Relaxed point defects in TeO3 (P42/nmc)

Each is one defect in a periodic cell, named by the atoms that it adds and removes. Nearby atoms may have rearranged, and its site needn't be the most stable one. Unless it was free, the lattice is the bulk crystal's, which may come from another functional.

O in place of one Te atom (O49Te15, charge +3, atomic moments summing to 0.9 μB), loosely relaxed in r2SCAN:
64
Lattice="0 7.274 -7.2459 7.274 0 -7.2459 -7.274 0 -7.2459" pbc="T T T"
O 0.426 7.187 -20.101
Te -0.007 3.658 -18.096
O -0.435 5.503 -17.887
O 1.863 6.87 -17.656
O -0.458 3.19 -16.287
O 0.44 5.393 -15.063
O 3.259 5.386 -15.005
O -4.08 5.463 -14.983
O 1.752 3.086 -14.845
Te 0.125 7.187 -14.574
Te -0.035 3.642 -14.473
Te -3.401 7.151 -14.468
Te 3.661 7.211 -14.543
O -1.853 4.066 -14.132
O 5.618 6.544 -14.096
O -1.66 6.7 -14.09
O -0.472 1.772 -13.847
O 0.758 1.101 -13.449
O 0.595 6.81 -12.79
O -4.099 3.982 -12.691
O 3.153 3.98 -12.687
O 0.404 4.11 -12.677
O -4.017 6.779 -12.713
O 3.373 6.768 -12.724
O -1.771 0.426 -11.32
O 5.47 3.234 -11.318
O -1.791 3.263 -11.318
O -4.068 1.777 -11.228
O 3.221 1.783 -11.213
Te 0.089 7.267 -11.056
O 0.515 1.883 -11.041
Te 0.052 0.058 -10.852
Te -3.631 3.602 -10.869
Te 3.632 3.622 -10.873
Te 0.013 3.696 -10.856
Te -3.584 7.246 -10.874
Te 3.702 7.243 -10.906
O -3.152 5.421 -10.562
O 4.139 5.433 -10.503
O -0.429 5.534 -10.503
O 1.871 6.821 -10.538
O -5.461 4.009 -10.401
O 1.823 4.057 -10.381
O 4.229 0.335 -9.074
O -3.309 0.414 -9.022
O -0.439 0.405 -9.049
O -3.245 3.155 -9.047
O 4.009 3.183 -9.045
O -0.517 3.407 -9.002
O -6.091 0.597 -8.426
O -1.08 5.869 -7.792
O 1.886 0.453 -7.714
O 1.742 3.272 -7.676
Te -3.716 3.568 -7.258
Te -0.083 3.459 -7.181
Te 3.605 3.575 -7.24
O 4.028 1.757 -6.773
O -3.464 1.688 -6.748
O -0.354 1.675 -6.74
O -1.894 3.814 -6.744
O 0.401 4.11 -5.48
O -1.744 0.405 -4.115
O 0.508 1.829 -3.989
O 0.003 0.396 -1.598

O in place of one Te atom (O49Te15, charge +1, atomic moments summing to 0.9 μB), loosely relaxed in r2SCAN:
64
Lattice="0 7.274 -7.2459 7.274 0 -7.2459 -7.274 0 -7.2459" pbc="T T T"
O 0.292 6.973 -20.025
Te 0.013 3.618 -18.059
O -0.447 5.456 -17.827
O 1.821 6.857 -17.682
O -0.402 3.154 -16.239
O -3.966 5.412 -14.977
O 0.414 5.364 -14.991
O 3.251 5.393 -15.015
O 1.836 3.066 -14.764
Te 3.59 7.247 -14.574
Te -3.606 3.623 -14.492
Te 0.004 7.133 -14.467
Te 0.044 3.573 -14.427
O 5.568 6.867 -14.436
O -1.775 3.983 -14.078
O -1.803 6.709 -14.128
O 0.389 0.652 -13.817
O -0.495 1.786 -13.672
O -4.033 4.036 -12.684
O 3.275 4.059 -12.69
O 0.468 6.802 -12.663
O 3.371 6.802 -12.731
O -4.111 6.886 -12.743
O 0.467 4.088 -12.643
O -1.785 0.375 -11.372
O 3.207 1.824 -11.288
O -1.776 3.226 -11.291
O 5.494 3.228 -11.318
O -4.069 1.806 -11.247
O 0.511 1.831 -11.108
Te -3.616 3.618 -10.872
Te 3.652 3.62 -10.87
Te -3.64 7.262 -10.945
Te -0.011 7.252 -10.862
Te 3.664 7.257 -10.894
Te 0.006 0.024 -10.823
Te 0.033 3.645 -10.847
O -3.184 5.439 -10.556
O -0.43 5.439 -10.493
O 4.105 5.428 -10.529
O -5.449 4 -10.382
O 1.838 4.018 -10.372
O 1.84 6.879 -10.432
O -3.045 0.342 -9.119
O 3.981 0.437 -9.136
O -3.227 3.175 -9.057
O 4.054 3.178 -9.056
O -0.388 0.409 -9.005
O -0.451 3.318 -8.985
O -1.119 6.408 -8.306
O -5.278 0.439 -7.881
O 1.78 0.425 -7.594
O 1.773 3.271 -7.648
Te -3.582 -0.001 -7.303
Te -0.032 3.394 -7.153
Te -3.616 3.596 -7.245
O -1.753 4.132 -6.866
O -3.097 1.82 -6.789
O 3.937 1.792 -6.786
O -0.394 1.664 -6.66
O 0.47 4.028 -5.446
O -1.819 0.325 -4.184
O 0.472 1.796 -3.905
O -0.473 0.348 -1.755

O in place of one Te atom (O49Te15, charge +5, atomic moments summing to 0.8 μB), loosely relaxed in r2SCAN:
64
Lattice="0 7.274 -7.2459 7.274 0 -7.2459 -7.274 0 -7.2459" pbc="T T T"
O 0.488 7.117 -20.058
Te 0.004 3.645 -18.111
O -0.448 5.49 -17.914
O 1.828 6.872 -17.621
O -0.433 3.146 -16.282
O 0.461 5.408 -15.118
O -4.09 5.448 -14.981
O 3.313 5.422 -15.012
O 1.78 3.068 -14.832
Te 0.02 7.159 -14.587
Te 3.475 7.263 -14.555
Te 0.011 3.685 -14.5
Te -3.437 7.153 -14.456
O 5.748 6.616 -14.167
O -1.811 3.965 -14.093
O -1.714 6.608 -14.071
O -0.391 1.691 -13.712
O 0.759 1.004 -13.464
O 0.592 6.745 -12.836
O -4.06 4 -12.691
O 3.19 3.997 -12.687
O 0.428 4.07 -12.685
O -4.072 6.795 -12.705
O 3.378 6.754 -12.749
O -1.779 0.409 -11.362
O 5.478 3.234 -11.319
O -1.781 3.268 -11.299
O -4.06 1.784 -11.234
O 3.206 1.787 -11.192
O 0.501 1.856 -11.065
Te 0.058 7.253 -11.135
Te -3.625 3.609 -10.863
Te 3.643 3.626 -10.864
Te -3.62 7.249 -10.863
Te 3.687 7.251 -10.899
Te 0.014 0.047 -10.804
Te 0.019 3.687 -10.843
O -3.164 5.437 -10.544
O 4.125 5.447 -10.509
O -0.431 5.548 -10.482
O 1.835 6.839 -10.533
O -5.46 3.996 -10.4
O 1.826 4.048 -10.379
O 4.2 0.348 -9.029
O -3.367 0.432 -9.011
O -0.56 0.404 -9.04
O -3.229 3.179 -9.036
O 4.04 3.198 -9.039
O -0.496 3.424 -8.981
O -6.073 0.647 -8.557
O 1.752 0.512 -7.756
O -0.904 6.038 -7.786
O 1.76 3.209 -7.659
Te -0.055 3.354 -7.161
Te -3.667 3.57 -7.24
Te 3.617 3.582 -7.24
O 4.009 1.731 -6.762
O -1.83 3.933 -6.773
O -0.472 1.615 -6.696
O -3.365 1.705 -6.729
O 0.438 4.081 -5.495
O -1.776 0.42 -4.092
O 0.504 1.81 -4.031
O 0.014 0.589 -1.613

O in place of one Te atom (O49Te15, charge -1, atomic moments summing to 2.5 μB), loosely relaxed in r2SCAN:
64
Lattice="0 7.274 -7.2459 7.274 0 -7.2459 -7.274 0 -7.2459" pbc="T T T"
O 0.509 7.188 -20.007
Te 0.002 3.653 -18.094
O -0.463 5.485 -17.79
O 1.776 6.861 -17.764
O -0.417 3.226 -16.256
O -3.943 5.391 -14.997
O 3.137 5.384 -14.988
O 0.371 5.467 -14.963
O 1.799 3.083 -14.775
Te 3.648 7.217 -14.561
Te 0.033 3.682 -14.453
O 5.409 6.697 -14.482
O -1.824 6.828 -14.165
O -1.795 4.045 -14.108
O -0.124 0.61 -13.843
O -0.567 1.871 -13.566
O -4.041 4.034 -12.687
O 3.225 4.057 -12.686
O -4.035 6.834 -12.732
O 3.247 6.842 -12.714
O 0.404 6.881 -12.662
O 0.432 4.119 -12.635
O -1.81 0.369 -11.436
O -4.079 1.824 -11.253
O 3.174 1.833 -11.306
O -1.81 3.268 -11.321
O 5.467 3.255 -11.323
O 0.472 1.869 -11.111
Te -3.639 3.64 -10.875
Te 3.629 3.631 -10.877
Te 3.631 7.269 -10.91
Te -0.034 0.056 -10.842
Te -0.004 3.678 -10.823
O 4.09 5.443 -10.557
O -3.215 5.457 -10.52
O -0.485 5.476 -10.508
O 1.821 6.892 -10.451
O -5.46 4.01 -10.367
O 1.82 4.034 -10.365
O -3.064 0.367 -9.154
O 3.891 0.46 -9.151
O -3.246 3.193 -9.069
O 4.065 3.19 -9.083
O -0.401 0.437 -9.037
O -0.447 3.21 -9.04
O -5.363 0.365 -7.753
O 0.361 5.451 -7.733
O 1.81 0.425 -7.596
O 1.834 3.138 -7.567
Te -3.661 0.002 -7.34
Te 3.651 3.595 -7.26
Te -0.007 0.017 -7.218
Te -3.627 3.608 -7.247
Te 0.014 3.649 -7.237
O -1.819 4.093 -6.89
O -3.181 1.825 -6.804
O 4.031 1.781 -6.82
O -0.362 1.833 -6.742
O 0.416 4.09 -5.411
O -1.84 0.37 -4.136
O 0.46 1.845 -3.964
Te -3.659 0.002 -3.702
Te -0.023 0.027 -3.593
O -0.376 0.411 -1.78

O in place of one Te atom (O49Te15, charge -3, atomic moments summing to 0.9 μB), loosely relaxed in r2SCAN:
64
Lattice="0 7.274 -7.2459 7.274 0 -7.2459 -7.274 0 -7.2459" pbc="T T T"
O 0.643 6.661 -19.937
O -0.432 5.492 -17.888
O 1.835 6.955 -17.603
O -0.429 3.323 -16.395
O 0.347 5.439 -14.972
O 3.164 5.42 -14.968
O 1.806 3.173 -14.88
O -4.127 5.458 -14.934
Te -0.063 3.603 -14.512
Te 0.063 7.262 -14.454
Te -3.621 7.236 -14.432
Te 3.76 7.215 -14.434
O -1.897 4.239 -14.244
O -1.797 6.845 -14.171
O -0.55 1.942 -14.051
O 5.422 6.739 -14.041
O -6.681 7.169 -13.998
O -4.088 4.049 -12.681
O 3.204 4.052 -12.691
O 0.417 4.156 -12.702
O -3.972 6.765 -12.619
O 0.373 6.884 -12.62
O 3.097 6.897 -12.627
O 0.437 1.835 -11.356
O -1.838 3.296 -11.422
O 5.442 3.272 -11.395
O -1.832 0.426 -11.285
O -4.087 1.829 -11.19
O 3.181 1.818 -11.241
Te 0.015 0.047 -10.881
Te -3.638 3.645 -10.885
Te 3.638 3.635 -10.89
Te -0.009 3.675 -10.93
Te 3.609 7.266 -10.861
Te 3.671 0.008 -10.828
O -3.2 5.446 -10.459
O -0.468 5.446 -10.541
O 4.11 5.447 -10.513
O -5.453 4.049 -10.435
O 1.822 3.994 -10.407
O 1.837 6.911 -10.349
O -0.399 3.067 -9.168
O -0.387 0.368 -9.057
O -3.218 3.199 -9.087
O 4.041 3.228 -9.085
O -3.299 0.412 -9.018
O 4.045 0.441 -9.048
O 0.303 5.324 -7.973
O 1.878 0.391 -7.567
O 1.836 3.082 -7.587
Te -3.671 3.633 -7.276
Te -0.007 3.638 -7.348
Te 3.618 3.608 -7.253
O -5.517 0.637 -7.12
O -1.857 3.999 -6.938
O -3.284 1.806 -6.778
O -0.382 1.816 -6.841
O 4.001 1.834 -6.746
O 0.387 4.069 -5.512
O -1.849 0.363 -4.174
O 0.456 1.866 -4.122
Te 0.009 3.648 -3.702
Te -0.028 0.066 -3.513
O -0.365 0.492 -1.827

Te in place of one O atom (O47Te17, charge +2), loosely relaxed in r2SCAN:
64
Lattice="0 7.274 -7.2459 7.274 0 -7.2459 -7.274 0 -7.2459" pbc="T T T"
O 0.429 6.828 -19.923
Te -0.136 7.137 -18.176
Te -3.681 7.268 -18.047
O -0.485 5.374 -17.686
O 1.823 7.058 -17.656
O -0.478 3.117 -16.306
O 0.387 5.348 -14.969
O -4.021 5.434 -14.938
O 3.228 5.357 -14.947
O 1.818 3.046 -14.82
Te 0.02 3.588 -14.512
Te -3.627 7.266 -14.491
Te 7.254 7.265 -14.49
Te -3.575 3.663 -14.376
Te 0.038 7.227 -14.372
Te 3.593 7.229 -14.393
O -1.775 4.157 -14.167
O -1.808 6.83 -14.14
O 5.437 6.823 -14.132
O -0.368 1.799 -13.941
O 0.435 4.041 -12.665
O 3.212 4.041 -12.658
O -4.073 6.838 -12.675
O -4.053 4.124 -12.594
O 0.423 6.72 -12.516
O 3.208 6.736 -12.529
O -1.877 0.361 -11.397
O -1.856 3.192 -11.371
O 5.502 3.191 -11.372
O -4.135 1.792 -11.232
O 0.498 1.827 -11.129
O 3.141 1.833 -11.121
Te -0.132 3.727 -10.927
Te 3.773 3.721 -10.919
Te -3.501 7.144 -10.928
Te -7.233 3.573 -10.819
Te -3.675 3.575 -10.822
Te 0.041 7.266 -10.794
O -3.158 5.374 -10.446
O -0.484 5.455 -10.355
O 4.115 5.455 -10.36
O 1.818 3.802 -10.342
O -5.456 4.021 -10.296
O 1.82 6.854 -10.218
Te 1.799 1.827 -9.481
O -0.268 0.462 -9.172
O 3.94 0.455 -9.171
O -3.16 3.126 -9.062
O -0.194 3.126 -9.064
O 3.844 3.132 -9.058
O -3.154 0.426 -9.037
O 0.382 5.434 -7.692
O -5.462 0.406 -7.587
O 1.824 3.148 -7.437
Te -3.658 3.589 -7.264
Te -0.058 3.668 -7.123
O -1.862 4.16 -6.93
O -3.278 1.795 -6.697
O -0.473 1.917 -6.722
O 4.127 1.91 -6.722
O 0.429 4.124 -5.34
O -1.76 0.357 -4.157
O 0.502 1.785 -3.977
O -0.492 0.42 -1.788

Te in place of one O atom (O47Te17, charge +4), loosely relaxed in r2SCAN:
64
Lattice="0 7.274 -7.2459 7.274 0 -7.2459 -7.274 0 -7.2459" pbc="T T T"
O 0.441 6.833 -19.921
Te -0.095 7.139 -18.158
O -0.488 5.382 -17.69
O 1.821 7.037 -17.627
O -0.488 3.161 -16.295
O 0.382 5.408 -14.965
O 3.245 5.391 -14.984
O 1.82 3.112 -14.864
O -4.019 5.435 -14.948
Te 0.02 3.584 -14.505
Te -3.646 7.267 -14.487
Te -3.587 3.672 -14.378
Te -0.027 7.205 -14.4
Te 3.646 7.201 -14.396
O -1.78 4.096 -14.131
O -1.825 6.79 -14.109
O 5.455 6.807 -14.104
O -0.369 1.797 -13.943
O 0.448 4.044 -12.675
O 3.192 4.045 -12.676
O -4.082 6.835 -12.672
O -4.067 4.097 -12.603
O 0.436 6.778 -12.59
O 3.221 6.758 -12.576
O -1.866 3.183 -11.375
O 5.51 3.185 -11.372
O -1.847 0.379 -11.346
O -4.137 1.793 -11.222
O 0.486 1.812 -11.08
O 3.157 1.821 -11.082
Te -0.145 3.72 -10.943
Te 3.786 3.725 -10.944
Te -3.535 7.135 -10.912
Te -3.667 0.007 -10.802
Te -7.229 3.582 -10.819
Te -3.679 3.579 -10.819
O 1.818 3.799 -10.353
O -3.145 5.377 -10.446
O -0.481 5.464 -10.42
O 4.116 5.46 -10.394
O -5.456 4.043 -10.308
O 1.82 6.826 -10.293
Te 1.831 1.926 -9.435
O -0.239 0.443 -9.07
O 3.884 0.439 -9.081
O -0.19 3.129 -9.055
O 3.822 3.13 -9.055
O -3.146 0.416 -9.027
O -3.142 3.156 -9.05
O 0.371 5.434 -7.709
O -5.461 0.422 -7.619
O 1.817 3.161 -7.462
Te -3.654 3.584 -7.261
Te -0.002 7.267 -7.243
Te -0.052 3.672 -7.139
O -1.852 4.112 -6.874
O -0.392 1.83 -6.757
O 4.01 1.839 -6.754
O -3.273 1.793 -6.692
O 0.431 4.088 -5.363
O -1.786 0.373 -4.114
O 0.502 1.793 -3.978
Te 0.035 0.009 -3.56
O -0.492 0.415 -1.787

Te in place of one O atom (O47Te17, charge +6), loosely relaxed in r2SCAN:
64
Lattice="0 7.274 -7.2459 7.274 0 -7.2459 -7.274 0 -7.2459" pbc="T T T"
O 0.523 6.878 -19.944
Te -0.071 7.149 -18.194
O -0.495 5.41 -17.715
O 1.822 7.056 -17.597
O -0.499 3.221 -16.302
O -4.051 5.46 -14.991
O 0.369 5.493 -14.979
O 3.263 5.496 -14.982
O 1.818 3.201 -14.927
Te 0.015 3.608 -14.517
Te -3.6 3.706 -14.415
Te -0.26 7.191 -14.404
Te 3.9 7.189 -14.405
O -1.793 4.074 -14.107
O -0.372 1.806 -13.986
O -1.97 6.728 -14.008
O 5.614 6.734 -14.009
O 3.174 4.049 -12.699
O 0.459 4.05 -12.699
O 0.441 6.831 -12.689
O 3.203 6.825 -12.688
O -4.155 6.877 -12.697
O -4.069 4.086 -12.639
O -1.829 0.412 -11.359
O -1.872 3.192 -11.381
O 5.512 3.191 -11.384
O -4.15 1.812 -11.214
O 0.477 1.813 -11.046
O 3.164 1.819 -11.046
Te -0.152 3.737 -10.965
Te 3.79 3.737 -10.967
Te -3.562 7.147 -10.946
Te -3.66 0.034 -10.84
Te -7.229 3.603 -10.839
Te -3.682 3.602 -10.838
O -3.14 5.405 -10.47
O -0.487 5.492 -10.487
O 4.126 5.488 -10.482
O 1.818 3.799 -10.369
O -5.457 4.09 -10.352
O 1.822 6.799 -10.395
Te 1.823 1.962 -9.412
O -0.203 3.146 -9.061
O 3.833 3.146 -9.06
O -3.141 3.218 -9.055
O -3.12 0.398 -9.047
O -0.189 0.456 -9.003
O 3.84 0.456 -9.005
O -5.453 0.514 -7.746
O 0.414 5.458 -7.746
O 1.817 3.212 -7.514
Te -7.193 0.019 -7.275
Te -3.712 0.017 -7.275
Te -3.655 3.607 -7.271
Te -0.041 3.708 -7.172
O -1.849 4.089 -6.865
O -0.232 1.776 -6.753
O 3.842 1.772 -6.752
O -3.264 1.803 -6.737
O 0.428 4.089 -5.395
O -1.807 0.411 -4.113
O 0.513 1.811 -3.97
Te 0.027 0.034 -3.594
O -0.509 0.401 -1.802

Te in place of one O atom (O47Te17, charge +8), loosely relaxed in r2SCAN:
64
Lattice="0 7.274 -7.2459 7.274 0 -7.2459 -7.274 0 -7.2459" pbc="T T T"
O 0.548 6.796 -20.009
Te -0.067 7.121 -18.309
O -0.482 5.438 -17.678
O 1.816 7.064 -17.708
O -0.501 3.236 -16.284
O 1.824 3.241 -14.959
O -4.053 5.377 -15.023
O 0.378 5.524 -14.928
O 3.281 5.527 -14.944
Te -3.713 7.257 -14.57
Te 0.034 3.602 -14.49
Te -3.522 3.643 -14.419
Te -0.224 7.206 -14.288
Te 3.871 7.21 -14.294
O -1.753 4.094 -14.07
O -0.287 1.78 -13.955
O -1.961 6.719 -14.037
O 5.605 6.722 -13.995
O -4.178 6.795 -12.779
O -4.108 4.04 -12.669
O 0.492 4.029 -12.653
O 3.157 4.026 -12.662
O 0.449 6.806 -12.6
O 3.15 6.825 -12.621
O -1.878 3.21 -11.392
O 5.519 3.216 -11.393
O -1.816 0.451 -11.32
O -4.159 1.8 -11.2
Te -3.586 7.12 -11.074
O 0.501 1.779 -10.995
O 3.127 1.785 -10.995
Te 3.801 3.749 -10.935
Te -0.166 3.75 -10.933
Te -3.681 0.03 -10.797
Te -7.222 3.592 -10.823
Te -3.693 3.592 -10.834
O -3.147 5.435 -10.46
O 4.142 5.496 -10.457
O -5.457 4.124 -10.363
O -0.51 5.491 -10.43
O 1.816 3.722 -10.272
O 1.814 6.775 -10.329
Te 1.811 1.856 -9.408
O -0.233 3.068 -9.055
O 3.879 3.077 -9.061
O -3.137 3.234 -9.05
O -3.05 0.395 -9.046
O 0.338 0.543 -8.822
O 3.286 0.545 -8.82
O -5.458 0.458 -7.817
O 0.43 5.373 -7.762
O 1.824 2.823 -7.618
Te -3.66 3.601 -7.253
Te 0.078 7.256 -7.307
Te -0.101 3.641 -7.165
O -1.873 4.101 -6.842
O -3.335 1.776 -6.721
O 4.103 1.784 -6.659
O -0.446 1.779 -6.642
O 0.47 4.039 -5.412
O -1.838 0.453 -4.062
O 0.518 1.794 -3.924
Te 0.025 0.027 -3.536
O -0.609 0.38 -1.779

Te in place of one O atom (O47Te17, charge +3, atomic moments summing to 0.9 μB), loosely relaxed in r2SCAN:
64
Lattice="0 7.274 -7.2459 7.274 0 -7.2459 -7.274 0 -7.2459" pbc="T T T"
O 0.426 6.831 -19.921
Te -0.107 7.142 -18.159
O -0.485 5.378 -17.693
O 1.824 7.044 -17.637
O -0.487 3.144 -16.301
O 0.382 5.38 -14.972
O 3.239 5.365 -14.97
O -4.02 5.432 -14.94
O 1.817 3.076 -14.846
Te 0.02 3.587 -14.509
Te -3.644 7.266 -14.487
Te 7.249 7.266 -14.487
Te -3.577 3.668 -14.371
Te -0.003 7.212 -14.394
Te 3.596 7.217 -14.397
O -1.775 4.131 -14.146
O -1.821 6.81 -14.121
O 5.43 6.82 -14.124
O -0.371 1.801 -13.942
O 0.446 4.041 -12.671
O 3.198 4.041 -12.67
O -4.08 6.84 -12.67
O -4.062 4.111 -12.597
O 0.43 6.751 -12.558
O 3.226 6.742 -12.545
O -1.856 0.373 -11.36
O -1.861 3.187 -11.377
O 5.51 3.187 -11.374
O -4.135 1.792 -11.224
O 0.495 1.819 -11.099
O 3.151 1.831 -11.103
Te -0.138 3.718 -10.937
Te 3.785 3.725 -10.939
Te -3.518 7.14 -10.915
Te -3.67 0 -10.801
Te -7.227 3.579 -10.819
Te -3.676 3.577 -10.819
O -3.147 5.374 -10.448
O -0.478 5.457 -10.394
O 4.118 5.454 -10.37
O 1.821 3.801 -10.348
O -5.454 4.032 -10.299
O 1.821 6.84 -10.255
Te 1.836 1.901 -9.447
O -0.265 0.448 -9.114
O 3.924 0.45 -9.132
O -3.145 3.137 -9.057
O -0.188 3.129 -9.06
O 3.825 3.13 -9.058
O -3.156 0.419 -9.028
O 0.367 5.435 -7.701
O -5.47 0.409 -7.598
O 1.821 3.157 -7.457
Te -3.657 3.586 -7.267
Te -0.055 3.671 -7.133
O -1.857 4.126 -6.892
O -3.28 1.794 -6.695
O -0.435 1.87 -6.748
O 4.078 1.881 -6.74
O 0.436 4.1 -5.355
O -1.772 0.362 -4.138
O 0.503 1.791 -3.977
Te 0.04 0.001 -3.557
O -0.49 0.418 -1.79

Te in place of one O atom (O47Te17, charge +5, atomic moments summing to 0.8 μB), loosely relaxed in r2SCAN:
64
Lattice="0 7.274 -7.2459 7.274 0 -7.2459 -7.274 0 -7.2459" pbc="T T T"
O 0.498 6.875 -19.943
Te -0.08 7.154 -18.187
O -0.494 5.405 -17.719
O 1.821 7.053 -17.622
O -0.494 3.204 -16.309
O -4.032 5.461 -14.984
O 0.378 5.457 -14.974
O 3.257 5.454 -14.988
O 1.821 3.165 -14.907
Te 0.018 3.602 -14.521
Te -3.597 3.703 -14.408
Te -0.17 7.201 -14.408
Te 3.815 7.194 -14.407
O -1.789 4.082 -14.123
O -0.376 1.807 -13.981
O -1.911 6.761 -14.048
O 5.559 6.768 -14.045
O 3.18 4.049 -12.699
O 0.452 4.051 -12.696
O -4.128 6.872 -12.697
O -4.071 4.098 -12.632
O 0.438 6.82 -12.647
O 3.202 6.812 -12.648
O -1.839 0.403 -11.366
O -1.872 3.192 -11.387
O 5.512 3.195 -11.39
O -4.148 1.812 -11.214
O 0.48 1.825 -11.067
O 3.16 1.829 -11.066
Te -0.152 3.737 -10.964
Te 3.79 3.736 -10.966
Te -3.555 7.15 -10.94
Te -3.664 0.03 -10.83
Te -7.229 3.602 -10.839
Te -3.682 3.601 -10.838
O -3.14 5.4 -10.475
O -0.488 5.486 -10.467
O 4.123 5.482 -10.462
O 1.818 3.81 -10.368
O 1.821 6.819 -10.353
O -5.457 4.078 -10.341
Te 1.822 1.967 -9.425
O -0.204 3.148 -9.064
O 3.834 3.147 -9.065
O -3.14 3.203 -9.06
O -3.123 0.408 -9.045
O -0.213 0.449 -9.044
O 3.852 0.444 -9.041
O -5.452 0.487 -7.704
O 0.396 5.459 -7.738
O 1.816 3.227 -7.52
Te -7.219 0.016 -7.268
Te -3.684 0.014 -7.268
Te -3.654 3.601 -7.274
Te -0.046 3.704 -7.165
O -1.852 4.105 -6.87
O -0.267 1.814 -6.759
O 3.871 1.804 -6.765
O -3.257 1.804 -6.732
O 0.431 4.099 -5.39
O -1.8 0.404 -4.116
O 0.51 1.811 -3.97
Te 0.029 0.031 -3.584
O -0.505 0.411 -1.798

Te in place of one O atom (O47Te17, charge +7, atomic moments summing to 0.9 μB), loosely relaxed in r2SCAN:
64
Lattice="0 7.274 -7.2459 7.274 0 -7.2459 -7.274 0 -7.2459" pbc="T T T"
O 0.531 6.845 -19.927
Te -0.084 7.133 -18.195
O -0.49 5.404 -17.686
O 1.823 7.095 -17.582
O -0.502 3.204 -16.292
O -4.063 5.41 -14.977
O 0.369 5.484 -14.959
O 3.267 5.488 -14.965
O 1.819 3.187 -14.933
Te 0.022 3.584 -14.505
Te -7.192 7.26 -14.504
Te -3.715 7.259 -14.507
Te -3.569 3.662 -14.408
Te -0.256 7.17 -14.352
Te 3.898 7.169 -14.353
O -1.778 4.063 -14.094
O -0.35 1.781 -13.96
O -1.973 6.699 -13.986
O 5.616 6.704 -13.978
O 0.467 4.04 -12.685
O 3.168 4.04 -12.687
O -4.163 6.842 -12.685
O -4.081 4.057 -12.643
O 0.445 6.812 -12.645
O 3.192 6.81 -12.648
O -1.877 3.187 -11.381
O 5.517 3.19 -11.383
O -1.831 0.424 -11.323
O -4.16 1.798 -11.193
O 0.485 1.804 -11.034
O 3.153 1.81 -11.037
Te -0.164 3.746 -10.958
Te 3.801 3.745 -10.962
Te -3.552 7.132 -10.952
Te -3.669 0.026 -10.805
Te -7.224 3.589 -10.825
Te -3.689 3.588 -10.828
O -0.499 5.487 -10.452
O 4.135 5.484 -10.453
O -3.14 5.4 -10.45
O 1.82 6.778 -10.354
O 1.816 3.777 -10.349
O -5.457 4.103 -10.348
Te 1.822 1.935 -9.458
O -0.198 3.11 -9.06
O 3.828 3.112 -9.061
O -3.096 0.375 -9.02
O -0.064 0.482 -8.953
O 3.716 0.485 -8.955
O -3.138 3.205 -9.047
O -5.455 0.475 -7.746
O 0.431 5.409 -7.728
O 1.817 3.057 -7.523
Te -3.66 3.582 -7.261
Te -0.07 3.664 -7.163
O -1.862 4.075 -6.853
O -3.287 1.778 -6.712
O -0.305 1.758 -6.712
O 3.921 1.755 -6.712
O 0.441 4.059 -5.396
O -1.807 0.423 -4.08
O 0.52 1.796 -3.945
Te 0.032 0.026 -3.557
O -0.543 0.369 -1.771
